Relaxed structures: Fm-3m Rh(111) on R-3m B13C2(0001)

13 cells of Rh(111) on 3 of B13C2(0001), with [3-41] along [1-100]; the film is strained by +1.1% and +1.1% in the plane and −0.4% along its normal. The learned potential PET-MAD placed the film on the substrate, for up to three pairs of terminations. DFT then relaxed up to 6 Å on each side of the interface, with the rest of the substrate held and the rest of the film rigid, and the same atoms of each slab alone.

The interface (B117C18Rh78), relaxed in r2SCAN+rVV10:
213
Lattice="0 9.7759 0 -8.4662 -4.8879 0 0 0 38.4" pbc="T T F"
B -7.65 -2.092 7.498
B -3.637 -2.091 7.499
B -8.465 -0.681 7.51
B -2.821 -0.681 7.51
B -6.459 2.797 7.499
B -4.828 2.796 7.498
B -0.815 2.797 7.499
B -5.643 4.207 7.51
B -2.006 7.684 7.498
C -5.645 0.007 8.297
C -0.001 0.007 8.297
C -2.823 4.895 8.297
B -8.465 -3.346 8.405
B -6.974 -0.763 8.409
B -4.313 -0.762 8.412
B -1.33 -0.763 8.409
B -5.643 1.542 8.405
B -7.135 4.126 8.412
B -4.152 4.125 8.409
B -1.491 4.126 8.412
B -2.821 6.43 8.405
B -6.988 -2.478 9.037
B -4.3 -2.475 9.038
B -7.122 2.413 9.038
B -4.166 2.41 9.037
B -1.478 2.413 9.038
B -1.344 7.298 9.037
B -2.823 0.084 9.05
B -5.645 4.972 9.05
B -0.001 4.972 9.05
C -5.643 -3.249 9.364
C -2.821 1.639 9.364
C 0.001 6.527 9.364
B -7.549 -1.097 10.098
B -3.74 -1.096 10.097
B -1.905 -1.097 10.098
B -5.644 2.2 10.095
B 0 2.2 10.095
B -6.562 3.792 10.097
B -4.727 3.79 10.098
B -0.918 3.792 10.097
B -2.822 7.088 10.095
B -5.644 -3.234 10.806
B -2.822 1.653 10.806
B 0 6.541 10.806
B -6.555 -0.526 11.417
B -4.732 -0.525 11.415
B -0.911 -0.526 11.417
B -5.644 1.054 11.415
B 0 1.054 11.415
B -7.554 4.363 11.415
B -3.733 4.362 11.417
B -1.91 4.363 11.415
B -2.822 5.942 11.415
C -5.644 -3.259 12.222
C -2.822 1.629 12.222
C 0 6.517 12.222
B -7.012 -4.048 12.498
B -5.644 -1.679 12.498
B -7.098 0.84 12.498
B -4.19 0.84 12.498
B -1.454 0.84 12.498
B -2.822 3.209 12.498
B -4.276 5.728 12.498
B -1.368 5.728 12.498
B 0 8.097 12.498
B -7.098 -0.84 13.099
B -4.19 -0.84 13.099
B -1.454 -0.84 13.099
B -5.644 1.679 13.099
B 0 1.679 13.099
B -7.012 4.048 13.099
B -4.276 4.048 13.099
B -1.368 4.048 13.099
B -2.822 6.567 13.099
C -2.822 -1.629 13.375
C -5.644 3.259 13.375
C 0 3.259 13.375
B -7.571 -4.366 14.154
B -5.646 -1.041 14.16
B -6.551 0.524 14.185
B -4.738 0.515 14.186
B -0.906 0.516 14.177
B -8.461 3.844 14.176
B -2.822 3.837 14.175
B -3.724 5.408 14.165
B -1.918 5.413 14.17
B -2.829 -1.6 14.806
B -5.656 3.222 14.805
B -0.027 3.286 14.798
B -6.557 -3.784 15.412
B -5.652 -2.228 15.409
B -4.737 5.99 15.443
B -7.592 1.122 15.473
B -3.71 1.106 15.485
B -1.898 1.084 15.502
B -2.825 2.668 15.472
B -0.922 6.006 15.467
B -0.01 7.598 15.491
C -0.019 3.273 16.245
C -2.846 -1.61 16.26
C -5.659 3.24 16.257
B -7.111 -2.386 16.476
B -4.207 -2.415 16.529
B -4.287 2.463 16.547
B -1.362 2.465 16.541
B -5.637 4.82 16.486
B -0.03 4.847 16.542
B -1.475 7.38 16.518
B -2.824 -0.049 16.602
B -7.027 2.472 16.57
B -5.661 -1.543 17.034
B -7.123 5.662 17.021
B -7.035 0.774 17.139
B -4.32 0.798 17.149
B -2.833 3.325 17.111
B -4.189 5.667 17.099
B -1.504 5.67 17.113
B -1.329 0.786 17.198
B -0.007 8.228 17.187
C -5.671 -0.002 17.357
C -2.849 4.893 17.433
C 0 0.002 17.582
B -6.57 -2.702 18.146
B -1.939 2.169 18.138
B -5.67 5.501 18.094
B -0.927 7.041 18.103
B -4.808 -2.767 18.151
B -3.728 2.191 18.243
B -0.075 5.465 18.237
B -2.832 0.575 18.295
B -7.613 2.139 18.251
B -7.447 -4.199 18.713
B -5.719 -0.204 18.82
B -2.874 4.679 18.923
Rh -7.862 -2.548 19.971
Rh -2.647 -0.987 19.953
Rh -6.582 2.74 20.036
Rh -5.294 -1.781 20.059
Rh -7.26 0.119 20.094
Rh -4.542 0.893 20.069
Rh -1.993 1.624 20.145
Rh -4.035 3.428 20.086
Rh -1.252 4.214 20.068
Rh -3.381 6.249 20.128
Rh -0.723 6.865 20.124
Rh -0.118 9.462 20.064
Rh -5.903 5.269 20.168
Rh -4.184 -0.673 22.231
Rh -7.459 -4.043 22.299
Rh -6.817 -1.412 22.273
Rh -1.581 0.072 22.264
Rh -6.127 1.231 22.253
Rh -3.52 1.997 22.338
Rh -0.933 2.709 22.27
Rh -8.078 3.111 22.262
Rh -5.493 3.851 22.328
Rh -2.886 4.61 22.265
Rh -0.312 5.343 22.345
Rh -4.851 6.465 22.328
Rh -2.213 7.227 22.265
Rh -6.36 -2.904 24.438
Rh -5.704 -0.276 24.413
Rh -3.111 0.466 24.441
Rh -0.518 1.219 24.441
Rh -7.657 1.593 24.444
Rh -1.145 8.359 24.43
Rh -3.749 -2.144 24.451
Rh -8.31 -1.041 24.468
Rh -5.055 2.342 24.46
Rh -2.452 3.113 24.465
Rh -7.024 4.232 24.456
Rh -4.4 4.988 24.468
Rh -1.81 5.74 24.465
Rh -7.882 -2.538 26.631
Rh -5.277 -1.786 26.631
Rh -2.672 -1.034 26.631
Rh -7.231 0.094 26.631
Rh -4.626 0.846 26.631
Rh -2.021 1.598 26.631
Rh -6.58 2.726 26.631
Rh -3.975 3.478 26.631
Rh -1.37 4.23 26.631
Rh -5.929 5.358 26.631
Rh -3.324 6.11 26.631
Rh -0.719 6.862 26.631
Rh -0.067 9.494 26.631
Rh -7.444 -4.042 28.787
Rh -6.793 -1.41 28.787
Rh -4.188 -0.658 28.787
Rh -1.583 0.094 28.787
Rh -6.141 1.222 28.787
Rh -3.536 1.974 28.787
Rh -0.931 2.726 28.787
Rh -8.095 3.102 28.787
Rh -5.49 3.854 28.787
Rh -2.885 4.606 28.787
Rh -0.28 5.358 28.787
Rh -4.839 6.486 28.787
Rh -2.234 7.238 28.787
Rh -6.36 -2.916 30.908
Rh -3.755 -2.163 30.908
Rh -8.314 -1.036 30.908
Rh -5.709 -0.283 30.908
Rh -3.104 0.468 30.908
Rh -0.499 1.22 30.908
Rh -7.663 1.597 30.908
Rh -5.058 2.349 30.908
Rh -2.453 3.1 30.908
Rh -7.012 4.228 30.908
Rh -4.407 4.98 30.908
Rh -1.802 5.732 30.908
Rh -1.15 8.364 30.908

The strained slab of Fm-3m Rh(111) alone (Rh78), relaxed in r2SCAN+rVV10:
78
Lattice="0 9.7759 0 -8.4662 -4.8879 0 0 0 24" pbc="T T F"
Rh -7.989 -2.528 6.627
Rh -5.384 -1.774 6.628
Rh -2.78 -1.023 6.627
Rh -7.338 0.105 6.628
Rh -4.731 0.858 6.627
Rh -2.13 1.608 6.627
Rh -6.688 2.737 6.627
Rh -4.081 3.49 6.628
Rh -1.477 4.241 6.628
Rh -6.036 5.369 6.628
Rh -3.432 6.12 6.628
Rh -0.826 6.873 6.627
Rh -0.175 9.504 6.628
Rh -7.558 -4.031 8.749
Rh -6.907 -1.397 8.749
Rh -4.301 -0.645 8.749
Rh -1.696 0.106 8.75
Rh -6.256 1.235 8.749
Rh -3.649 1.987 8.75
Rh -1.045 2.738 8.749
Rh -5.604 3.866 8.749
Rh -2.998 4.619 8.749
Rh -0.394 5.37 8.75
Rh -4.953 6.499 8.749
Rh -2.347 7.251 8.749
Rh -8.208 3.114 8.75
Rh -6.471 -2.9 10.902
Rh -3.867 -2.148 10.903
Rh -8.425 -1.02 10.903
Rh -5.82 -0.268 10.903
Rh -3.215 0.483 10.903
Rh -0.61 1.236 10.903
Rh -7.774 1.612 10.904
Rh -5.169 2.364 10.902
Rh -2.564 3.116 10.903
Rh -7.122 4.244 10.903
Rh -4.518 4.996 10.903
Rh -1.913 5.748 10.903
Rh -1.262 8.38 10.903
Rh -7.992 -2.522 13.096
Rh -5.387 -1.77 13.096
Rh -2.782 -1.018 13.096
Rh -7.34 0.11 13.096
Rh -4.736 0.862 13.096
Rh -2.131 1.614 13.096
Rh -6.689 2.742 13.096
Rh -4.084 3.494 13.096
Rh -1.479 4.246 13.096
Rh -6.038 5.374 13.096
Rh -3.433 6.126 13.096
Rh -0.828 6.878 13.096
Rh -0.177 9.51 13.096
Rh -7.553 -4.026 15.251
Rh -6.902 -1.394 15.251
Rh -4.297 -0.642 15.251
Rh -1.692 0.11 15.251
Rh -6.251 1.238 15.251
Rh -3.646 1.99 15.251
Rh -1.041 2.742 15.251
Rh -8.205 3.118 15.251
Rh -5.6 3.87 15.251
Rh -2.995 4.622 15.251
Rh -0.39 5.374 15.251
Rh -4.948 6.502 15.251
Rh -2.343 7.254 15.251
Rh -6.47 -2.9 17.373
Rh -3.865 -2.148 17.373
Rh -8.424 -1.02 17.373
Rh -5.819 -0.268 17.373
Rh -3.214 0.484 17.373
Rh -0.609 1.236 17.373
Rh -7.772 1.612 17.373
Rh -5.167 2.364 17.373
Rh -2.562 3.116 17.373
Rh -7.121 4.244 17.373
Rh -4.516 4.996 17.373
Rh -1.911 5.748 17.373
Rh -1.26 8.38 17.373

The interface (B117C18Rh78), relaxed in r2SCAN+rVV10:
213
Lattice="0 9.7759 0 -8.4662 -4.8879 0 0 0 38.4" pbc="T T F"
C -5.641 -0.007 7.516
C -8.463 4.881 7.516
C -2.819 4.881 7.516
B -8.464 -3.412 7.836
B -4.356 -0.751 7.829
B -6.923 -0.748 7.837
B -5.642 1.476 7.836
B -7.178 4.137 7.829
B -4.101 4.139 7.837
B -1.534 4.137 7.829
B -2.82 6.364 7.836
B -1.279 9.027 7.837
B -7.027 -2.465 8.297
B -8.464 0.022 8.293
B -2.82 0.022 8.293
C -8.462 1.62 8.31
C -2.818 1.62 8.31
B -7.076 2.425 8.29
B -4.205 2.423 8.297
B -1.432 2.425 8.29
B -5.642 4.91 8.293
C -5.64 6.508 8.31
B -4.254 7.313 8.29
B -1.383 7.31 8.297
B -7.586 -1.128 9.348
B -3.703 -1.128 9.347
B -5.645 2.237 9.348
B -0.001 2.237 9.348
B -6.525 3.76 9.347
B -4.764 3.76 9.348
B -0.881 3.76 9.347
B -2.823 7.125 9.348
B -1.942 8.648 9.348
B -5.652 -3.246 9.78
B -2.83 1.642 9.78
B -0.008 6.53 9.78
B -6.528 -0.51 10.578
B -4.755 -0.51 10.577
B -0.884 -0.51 10.578
B -5.643 1.02 10.58
B 0.001 1.02 10.58
B -7.577 4.378 10.577
B -3.706 4.378 10.578
B -1.933 4.378 10.577
B -2.821 5.908 10.58
C -5.645 -3.258 11.246
C -2.823 1.63 11.246
C -0.001 6.518 11.246
B -7.012 -4.048 11.621
B -5.644 -1.679 11.621
B -7.098 0.84 11.621
B -4.19 0.84 11.621
B -1.454 0.84 11.621
B -2.822 3.209 11.621
B -4.276 5.728 11.621
B -1.368 5.728 11.621
B 0 8.097 11.621
B -7.098 -0.84 12.222
B -4.19 -0.84 12.222
B -1.454 -0.84 12.222
B -5.644 1.679 12.222
B 0 1.679 12.222
B -7.012 4.048 12.222
B -4.276 4.048 12.222
B -1.368 4.048 12.222
B -2.822 6.567 12.222
C -2.822 -1.629 12.498
C -5.644 3.259 12.498
C 0 3.259 12.498
B -7.573 -4.372 13.29
B -5.644 -1.031 13.29
B -6.537 0.516 13.29
B -4.751 0.515 13.29
B -0.893 0.515 13.29
B -2.822 3.857 13.29
B -3.715 5.403 13.29
B -1.929 5.403 13.29
B 0 8.745 13.29
B -2.822 -1.629 13.935
B -5.644 3.259 13.935
B 0 3.259 13.935
B -6.574 -3.788 14.6
B -5.67 -2.22 14.579
B -7.558 1.114 14.588
B -3.721 1.102 14.628
B -8.457 2.694 14.598
B -2.814 2.678 14.62
B -4.743 5.987 14.578
B -0.906 6.002 14.574
B -1.895 1.092 14.652
C -2.838 -1.614 15.369
C -5.632 3.255 15.373
C -0.011 3.26 15.368
B -7.122 -2.421 15.644
B -4.211 -2.421 15.597
B -5.646 4.839 15.627
B -0.002 4.845 15.616
B -1.457 7.37 15.608
B -2.825 -0.05 15.702
B -7.006 2.478 15.653
B -4.261 2.47 15.663
B -1.362 2.475 15.674
B -1.487 5.672 16.239
B -7.139 -4.113 16.306
B -5.679 -1.561 16.254
B -7.006 0.791 16.261
B -4.278 0.789 16.329
B -2.807 3.341 16.303
B -4.174 5.67 16.267
B 0 8.23 16.307
B -1.337 0.763 16.378
C -5.658 0.007 16.672
C -8.457 4.872 16.832
C -2.821 4.902 16.755
B -4.79 -2.732 17.216
B -5.652 5.528 17.243
B -0.013 5.518 17.197
B -0.905 7.03 17.21
B -6.564 -2.747 17.297
B -7.571 2.129 17.31
B -3.69 2.168 17.328
B -1.92 2.174 17.333
B -2.823 0.6 17.387
B -3.721 -2.079 18.226
B -5.667 -0.091 18.152
B -2.824 4.926 18.311
B -4.665 2.983 18.415
B -5.719 4.348 18.391
B -8.437 4.762 18.406
B -6.462 2.769 18.543
B -1.96 7.362 18.524
B -2.602 -0.77 18.572
B -0.882 2.6 18.623
B -7.554 -2.479 18.667
B -0.228 5.048 18.711
Rh -2.4 2.996 19.923
Rh -4.308 4.782 19.884
Rh -1.776 5.682 19.946
Rh -5.627 -0.362 19.996
Rh -0.332 1.184 20.02
Rh -7.611 1.527 19.996
Rh -6.983 4.171 20.036
Rh -1.054 8.452 19.973
Rh -6.172 -2.995 20.078
Rh -8.227 -1.124 20.114
Rh -3.077 0.489 20.103
Rh -5.075 2.19 20.211
Rh -3.662 7.559 20.184
Rh -0.651 6.813 22.245
Rh -7.774 -2.632 22.338
Rh -5.208 -1.864 22.3
Rh -2.581 -1.078 22.324
Rh -7.166 0.047 22.279
Rh -4.538 0.747 22.34
Rh -1.929 1.534 22.277
Rh -6.542 2.67 22.346
Rh -3.914 3.412 22.285
Rh -1.342 4.149 22.276
Rh -8.461 4.542 22.32
Rh -5.858 5.277 22.281
Rh -3.274 6.022 22.308
Rh -6.727 -1.457 24.448
Rh -0.853 2.66 24.444
Rh -0.227 5.292 24.433
Rh -2.148 7.178 24.448
Rh -7.358 -4.109 24.484
Rh -4.114 -0.742 24.469
Rh -1.52 0.044 24.472
Rh -6.071 1.155 24.469
Rh -3.464 1.919 24.455
Rh -8.027 3.03 24.464
Rh -5.418 3.792 24.456
Rh -2.81 4.537 24.454
Rh -4.766 6.413 24.473
Rh -6.291 -2.978 26.641
Rh -8.244 -1.098 26.641
Rh -5.639 -0.346 26.641
Rh -3.034 0.406 26.641
Rh -0.429 1.158 26.641
Rh -7.593 1.534 26.641
Rh -4.988 2.286 26.641
Rh -2.383 3.038 26.641
Rh -6.942 4.166 26.641
Rh -4.337 4.918 26.641
Rh -1.732 5.67 26.641
Rh -3.686 7.55 26.641
Rh -1.081 8.302 26.641
Rh -7.806 -2.602 28.796
Rh -5.201 -1.85 28.796
Rh -2.596 -1.098 28.796
Rh -7.155 0.03 28.796
Rh -4.55 0.782 28.796
Rh -1.945 1.534 28.796
Rh -6.503 2.662 28.796
Rh -3.898 3.414 28.796
Rh -1.294 4.166 28.796
Rh -8.457 4.542 28.796
Rh -5.852 5.294 28.796
Rh -3.247 6.046 28.796
Rh -0.642 6.798 28.796
Rh -7.374 -4.107 30.918
Rh -6.722 -1.475 30.918
Rh -4.117 -0.723 30.918
Rh -1.512 0.029 30.918
Rh -6.071 1.157 30.918
Rh -3.466 1.909 30.918
Rh -0.861 2.661 30.918
Rh -8.025 3.037 30.918
Rh -5.42 3.789 30.918
Rh -2.815 4.541 30.918
Rh -0.21 5.293 30.918
Rh -4.769 6.421 30.918
Rh -2.164 7.173 30.918

The interface (B117C18Rh78), relaxed in r2SCAN+rVV10:
213
Lattice="0 9.7759 0 -8.4662 -4.8879 0 0 0 38.4" pbc="T T F"
B -4.648 -0.583 7.386
B -7.47 4.305 7.386
B -1.826 4.305 7.386
B -3.878 -2.015 7.849
B -3.017 -0.52 7.844
B -6.7 2.873 7.849
B -1.056 2.873 7.849
B -5.839 4.368 7.844
B -0.195 4.368 7.844
B -7.858 -1.979 7.91
B -5.036 2.909 7.91
B -2.214 7.797 7.91
C -5.665 0.011 8.369
C -0.021 0.011 8.369
C -2.843 4.899 8.369
B -7.072 -0.683 8.725
B -1.428 -0.683 8.725
B -5.765 1.576 8.722
B -0.121 1.576 8.722
B -4.25 4.205 8.725
B -2.943 6.464 8.722
B -4.373 -0.735 9.09
B -7.195 4.153 9.09
B -1.551 4.153 9.09
B -7.085 -2.428 9.354
B -4.263 2.46 9.354
B -1.441 7.348 9.354
B -4.346 -2.479 9.511
B -2.85 0.115 9.511
B -7.168 2.409 9.511
B -1.523 2.409 9.511
B -5.672 5.003 9.511
B -0.028 5.003 9.511
C -5.748 -3.198 9.754
C -2.926 1.69 9.754
C -0.104 6.577 9.754
B -7.565 -1.067 10.474
B -1.92 -1.067 10.474
B -5.679 2.196 10.474
B -0.035 2.196 10.474
B -4.742 3.821 10.474
B -2.857 7.084 10.474
B -3.717 -1.113 10.576
B -6.539 3.775 10.576
B -0.895 3.775 10.576
B -5.743 -3.188 11.197
B -2.921 1.7 11.197
B -0.099 6.588 11.197
B -6.537 -0.515 11.821
B -4.751 -0.515 11.821
B -0.893 -0.515 11.821
B -5.644 1.031 11.821
B 0 1.031 11.821
B -7.573 4.372 11.821
B -3.715 4.372 11.821
B -1.929 4.372 11.821
B -2.822 5.919 11.821
C -5.644 -3.259 12.613
C -2.822 1.629 12.613
C 0 6.517 12.613
B -7.012 -4.048 12.889
B -5.644 -1.679 12.889
B -7.098 0.84 12.889
B -4.19 0.84 12.889
B -1.454 0.84 12.889
B -2.822 3.209 12.889
B -4.276 5.728 12.889
B -1.368 5.728 12.889
B 0 8.097 12.889
B -7.098 -0.84 13.49
B -4.19 -0.84 13.49
B -1.454 -0.84 13.49
B -5.644 1.679 13.49
B 0 1.679 13.49
B -7.012 4.048 13.49
B -4.276 4.048 13.49
B -1.368 4.048 13.49
B -2.822 6.567 13.49
C -2.822 -1.629 13.766
C -5.644 3.259 13.766
C 0 3.259 13.766
B -6.543 0.523 14.541
B -1.931 5.401 14.54
B -0.006 8.748 14.54
B -7.565 -4.367 14.57
B -5.649 -1.04 14.57
B -4.738 0.536 14.593
B -0.923 0.523 14.591
B -2.816 3.836 14.594
B -3.729 5.415 14.568
B -2.857 -1.591 15.185
B -0.016 3.223 15.186
B -5.606 3.266 15.187
B -7.563 1.112 15.775
B -0.898 6 15.769
B -0.004 7.556 15.769
B -5.664 -2.211 15.864
B -3.753 1.123 15.95
B -1.918 1.081 15.95
B -2.8 2.689 15.949
B -6.542 5.981 15.865
B -4.731 6.012 15.864
C -2.858 -1.608 16.628
C -0.001 3.227 16.63
C -5.618 3.279 16.631
B -8.462 -0.063 16.832
B -7.006 2.486 16.831
B -1.478 7.365 16.822
B -7.096 -2.438 16.94
B -4.216 -2.409 16.938
B -5.629 4.856 16.936
B -2.856 -0.041 16.995
B -1.36 2.443 16.997
B -4.261 2.493 16.997
B -7.001 0.795 17.439
B -1.47 5.669 17.423
B -0.014 8.216 17.421
B -4.124 5.672 17.549
B -5.676 -1.512 17.551
B -7.141 5.622 17.553
B -1.335 0.721 17.671
B -4.361 0.797 17.671
B -2.78 3.378 17.67
C -5.701 0.014 17.77
C -8.453 4.841 17.761
C -2.79 4.929 17.757
B -8.452 0.635 18.396
B -7.625 2.165 18.399
B -0.896 7.005 18.39
B -6.843 -2.547 18.629
B -5.659 5.118 18.627
B -4.428 7.205 18.629
B -3.058 0.055 18.72
B -1.337 2.214 18.722
B -4.068 2.621 18.721
Rh -6.281 -0.644 19.824
Rh -7.583 4.642 19.803
Rh -3.043 5.761 19.8
Rh -8.243 -2.449 20.139
Rh -3.631 -1.416 20.138
Rh -1.637 0.526 20.076
Rh -4.347 1.155 20.087
Rh -2.462 3.199 20.081
Rh -5.041 3.855 20.139
Rh -5.64 6.514 20.214
Rh -6.933 1.982 20.31
Rh -0.44 5.002 20.31
Rh -1.056 7.65 20.317
Rh -7.78 -1.005 22.344
Rh -6.508 3.519 22.336
Rh -2.593 7.251 22.34
Rh -7.185 -3.647 22.358
Rh -5.186 -1.73 22.358
Rh -3.218 0.145 22.36
Rh -5.817 0.824 22.366
Rh -8.46 1.617 22.415
Rh -1.318 2.006 22.362
Rh -3.893 2.719 22.361
Rh -1.995 4.63 22.364
Rh -4.524 5.356 22.358
Rh -0.614 9.193 22.361
Rh -6.702 -2.127 24.507
Rh -2.147 -1.004 24.512
Rh -4.74 -0.256 24.529
Rh -7.363 0.496 24.531
Rh -0.208 0.894 24.532
Rh -5.414 2.381 24.517
Rh -8.008 3.135 24.533
Rh -0.849 3.51 24.517
Rh -3.463 4.248 24.531
Rh -6.069 5.014 24.507
Rh -1.51 6.145 24.533
Rh -4.109 6.888 24.511
Rh -2.802 1.63 24.551
Rh -8.233 -2.511 26.705
Rh -3.674 -1.383 26.705
Rh -6.279 -0.631 26.705
Rh -1.721 0.497 26.705
Rh -4.326 1.249 26.705
Rh -6.931 2.001 26.705
Rh -2.372 3.129 26.705
Rh -4.977 3.881 26.705
Rh -7.582 4.633 26.705
Rh -0.418 5.009 26.705
Rh -3.023 5.761 26.705
Rh -5.628 6.513 26.705
Rh -1.069 7.641 26.705
Rh -7.15 -3.643 28.86
Rh -5.196 -1.763 28.86
Rh -7.801 -1.011 28.86
Rh -3.242 0.117 28.86
Rh -5.847 0.869 28.86
Rh -8.452 1.621 28.86
Rh -1.289 1.997 28.86
Rh -3.894 2.749 28.86
Rh -6.499 3.501 28.86
Rh -1.94 4.629 28.86
Rh -4.545 5.381 28.86
Rh -2.591 7.261 28.86
Rh -0.637 9.141 28.86
Rh -6.713 -2.138 30.982
Rh -2.155 -1.01 30.982
Rh -4.76 -0.258 30.982
Rh -7.364 0.494 30.982
Rh -0.201 0.87 30.982
Rh -2.806 1.622 30.982
Rh -5.411 2.374 30.982
Rh -8.016 3.126 30.982
Rh -0.852 3.502 30.982
Rh -3.457 4.254 30.982
Rh -6.062 5.006 30.982
Rh -1.503 6.134 30.982
Rh -4.108 6.886 30.982
